Cubic RaCaScPO6 from first principles

RaCaScPO6 was derived from Ra2ScSbO6 (Fm-3m; itself a constructed crystal) by replacing 50% of the Ra by Ca in an ordered pattern, then replacing Sb by P.

How was it computed?
We optimised the atoms and lattice with plane-wave HSE06 in VASP, keeping the symmetry. For comparison we relaxed it with r2SCAN (VASP) and the machine-learned potential PET-MAD-S 1.6.

Computing times, on virtual CPUs of a shared Intel Xeon server
Method | k-points | One run
HSE06 (VASP) | 3×3×3 | 6.2 min on 12 CPUs
r2SCAN (VASP) | 6×6×6 | 3.7 min on 1 CPU
MVS (VASP) | 6×6×6 | 3.2 min on 1 CPU
LAK (VASP) | 6×6×6 | 2.2 min on 2 CPUs
RS-DDH (VASP) | 3×3×3 | 13 min on 2 CPUs
HSE06+BSE (VASP) | 5×5×5 | 15 min on 16 CPUs
PET-MAD-S 1.6 | n/a | under 1 s on 1 CPU
One run is the wall time to compute the 10-atom cell from scratch, at fixed geometry with those k-points, plus any analysis of its bands, orbitals and charges, which differs between methods. One run of RS-DDH (VASP) leaves out the run for its permittivity. Semilocal runs correct the energies, forces and stresses of HSE06 (VASP) for a coarse k-mesh, and a single run's time leaves them out. The time of a method with +BSE in its name includes its semilocal bands and screening, but not the run whose gap it borrows.

Spin-orbit coupling is left out of the properties listed below, though the crystal holds Ra. The formation energy's elemental references include orthorhombic P. The HSE06 k-mesh is coarse, which can put its gap about 0.05 eV off.

Where are the atoms?
The crystal is cubic (F-43m). Its primitive cell in POSCAR format:
RaCaScPO6
1.0
0 3.8697 3.8697
3.8697 0 3.8697
3.8697 3.8697 0
O Sc P Ca Ra
6 1 1 1 1
Direct
0.7248 0.2752 0.2752
0.2752 0.7248 0.7248
0.2752 0.7248 0.2752
0.7248 0.2752 0.7248
0.2752 0.2752 0.7248
0.7248 0.7248 0.2752
0 0 0
0.5 0.5 0.5
0.25 0.25 0.25
0.75 0.75 0.75

What does the calculation predict?
Band gap (eV): HSE06 gives 5.35, r2SCAN gives 4.04
Formation energy (eV/atom): HSE06 gives −2.803, r2SCAN gives −2.944
Volume per atom (Å³): HSE06 gives 11.59, r2SCAN gives 11.72, PET-MAD-S 1.6 gives 11.67
Bulk modulus (GPa): PET-MAD-S 1.6 gives 178
Harmonic-mean electron mass (m_e): HSE06 gives 1.160, r2SCAN gives 1.306
Shear modulus (GPa): PET-MAD-S 1.6 gives 67

In HSE06 the gap is direct; the valence edge is mainly O p; the conduction edge is mainly Sc d. Excitons were added by the Bethe-Salpeter equation (HSE06+BSE, in VASP), on r2SCAN bands moved rigidly to the gap of HSE06. In tests, such excitons' binding energies lay 10 to 90% above those of published calculations. The ions are held still. In a polar crystal their screening weakens the real binding, at times severalfold if it is well under 1 eV. The equation's k-mesh and limited bands can put its refractive index 5% off, or 10% near the absorption edge. HSE06's gap is often 1 to 3 eV too narrow in a wide-gap crystal, and about 1 eV in a thin film, which puts the excitons too low by as much, and an index up to 15% too high. In HSE06+BSE, the lowest direct exciton's binding energy is 0.77 eV, the lowest bright exciton's energy is 4.74 eV and the mean refractive index at 589 nm is 2.07. The binding energy counts from the smallest direct gap, and that exciton is dark or weak.

What is known of its stability?
At 0 K, PBEsol in the program VASP finds no imaginary vibration at the zone centre.